Relaxed structures: Fm-3m ZrN(100) on P63/mmc Lu(10-11)

6 cells of ZrN(100) on 3 of Lu(10-11), with [01-1] along [2-1-1-3]; the film is strained by +5.0% and −0.8% in the plane and −0.5% along its normal. The learned potential PET-MAD placed the film on the substrate, for up to three pairs of terminations. DFT then relaxed up to 6 Å on each side of the interface, with the rest of the substrate held and the rest of the film rigid, and the same atoms of each slab alone.

The interface (30 Lu, 36 N and 36 Zr atoms), relaxed in r2SCAN+rVV10:
102
Lattice="1.7499 6.2451 0 -10.4995 0 0 0 0 38.4" pbc="T T F"
Lu -6.995 1.165 6.981
Lu -3.495 1.165 6.981
Lu 0.005 1.165 6.981
Lu -6.998 4.534 7.425
Lu -3.498 4.534 7.425
Lu 0.002 4.534 7.425
Lu -8.749 2.598 9.452
Lu -5.249 2.598 9.452
Lu -1.75 2.598 9.452
Lu -8.746 5.961 9.928
Lu -5.247 5.961 9.928
Lu -1.747 5.961 9.928
Lu -7 4.006 12.072
Lu -3.5 4.006 12.072
Lu 0 4.006 12.072
Lu -8.75 1.129 12.513
Lu -5.25 1.129 12.513
Lu -1.75 1.129 12.513
Lu -5.261 5.602 14.661
Lu -8.87 5.303 14.783
Lu -1.784 5.628 14.829
Lu -6.78 2.715 14.992
Lu 0.119 2.351 15.103
Lu -3.277 2.749 15.093
Lu -1.766 0.765 17.605
Lu -7.245 6.039 17.637
Lu -5.063 1.651 17.667
Lu -8.285 2.969 17.744
Lu -0.948 3.944 17.707
Lu -4.13 4.797 17.699
N -1.796 0.769 19.961
N -5.017 1.788 19.971
N -8.222 2.867 20.003
N -0.935 3.89 20.003
N -4.132 4.897 19.994
N -7.339 5.982 19.97
Zr -7.056 0.756 20.082
Zr 0.234 1.817 20.067
Zr -2.97 2.814 20.066
Zr -6.175 3.885 20.086
Zr 1.115 4.963 20.076
Zr -2.091 5.959 20.074
Zr -1.803 0.767 22.244
Zr -5.007 1.798 22.248
Zr -0.926 3.889 22.249
Zr -4.135 4.923 22.248
Zr -7.346 5.973 22.244
N -7.052 0.762 22.29
N 0.24 1.811 22.286
Zr -8.217 2.847 22.253
N -2.968 2.848 22.287
N -6.177 3.884 22.29
N 1.115 4.928 22.291
N -2.094 5.962 22.29
Zr -7.051 0.764 24.543
N -1.802 0.764 24.543
N -5.01 1.805 24.543
Zr 0.24 1.805 24.543
N -8.218 2.846 24.543
Zr -2.968 2.846 24.543
Zr -6.176 3.887 24.543
N -0.927 3.887 24.543
N -4.135 4.928 24.543
Zr 1.115 4.928 24.543
N -7.343 5.968 24.543
Zr -2.093 5.968 24.543
N -7.051 0.764 26.822
Zr -1.802 0.764 26.822
Zr -5.01 1.805 26.822
N 0.24 1.805 26.822
Zr -8.218 2.846 26.822
N -2.968 2.846 26.822
N -6.176 3.887 26.822
Zr -0.927 3.887 26.822
Zr -4.135 4.928 26.822
N 1.115 4.928 26.822
Zr -7.343 5.968 26.822
N -2.093 5.968 26.822
Zr -7.052 0.764 29.084
N -1.8 0.763 29.12
N -5.009 1.804 29.12
Zr 0.239 1.805 29.084
N -8.217 2.844 29.12
Zr -2.969 2.846 29.084
Zr -6.178 3.887 29.084
N -0.925 3.885 29.12
N -4.134 4.926 29.12
Zr 1.114 4.928 29.084
N -7.342 5.967 29.12
Zr -2.094 5.968 29.084
Zr -1.802 0.764 31.255
Zr -5.01 1.805 31.255
Zr -8.218 2.846 31.255
Zr -0.926 3.887 31.255
Zr -4.135 4.928 31.255
Zr -7.343 5.969 31.255
N -7.048 0.763 31.433
N 0.243 1.804 31.433
N -2.965 2.845 31.433
N -6.173 3.886 31.433
N 1.118 4.927 31.433
N -2.09 5.968 31.433

The strained slab of Fm-3m ZrN(100) alone (36 N and 36 Zr atoms), relaxed in r2SCAN+rVV10:
72
Lattice="1.7499 6.2451 0 -10.4995 0 0 0 0 25.6" pbc="T T F"
N -1.787 0.76 7.089
N -4.995 1.802 7.088
N -8.204 2.842 7.089
N -0.912 3.883 7.088
N -4.12 4.923 7.089
N -7.329 5.964 7.089
Zr -7.038 0.761 7.244
Zr 0.253 1.802 7.244
Zr -2.955 2.843 7.245
Zr -6.162 3.883 7.245
Zr 1.129 4.924 7.244
Zr -2.079 5.965 7.245
N -7.038 0.761 9.375
Zr -1.788 0.761 9.415
Zr -4.996 1.801 9.415
N 0.254 1.802 9.375
Zr -8.204 2.842 9.415
N -2.955 2.843 9.375
N -6.163 3.884 9.375
Zr -0.913 3.883 9.415
Zr -4.121 4.925 9.415
N 1.129 4.924 9.375
Zr -7.329 5.966 9.415
N -2.079 5.965 9.375
Zr -7.038 0.761 11.661
N -1.788 0.761 11.661
N -4.996 1.802 11.661
Zr 0.254 1.802 11.661
N -8.204 2.843 11.661
Zr -2.955 2.843 11.661
Zr -6.163 3.884 11.661
N -0.913 3.884 11.661
N -4.121 4.924 11.661
Zr 1.129 4.924 11.661
N -7.329 5.965 11.661
Zr -2.08 5.965 11.661
N -7.038 0.761 13.94
Zr -1.788 0.761 13.94
Zr -4.996 1.802 13.94
N 0.254 1.802 13.94
Zr -8.204 2.843 13.94
N -2.955 2.843 13.94
N -6.163 3.884 13.94
Zr -0.913 3.884 13.94
Zr -4.121 4.924 13.94
N 1.129 4.924 13.94
Zr -7.329 5.965 13.94
N -2.08 5.965 13.94
Zr -7.039 0.761 16.202
N -1.787 0.76 16.238
N -4.995 1.8 16.238
Zr 0.253 1.802 16.202
N -8.203 2.841 16.238
Zr -2.955 2.843 16.202
Zr -6.164 3.884 16.202
N -0.912 3.882 16.238
N -4.12 4.923 16.238
Zr 1.128 4.925 16.202
N -7.328 5.964 16.238
Zr -2.081 5.965 16.202
Zr -1.788 0.761 18.373
Zr -4.996 1.802 18.373
Zr -8.204 2.843 18.373
Zr -0.913 3.884 18.373
Zr -4.121 4.925 18.373
Zr -7.329 5.965 18.373
N -7.034 0.76 18.551
N 0.257 1.801 18.551
N -2.951 2.842 18.551
N -6.159 3.883 18.551
N 1.132 4.924 18.551
N -2.076 5.965 18.551
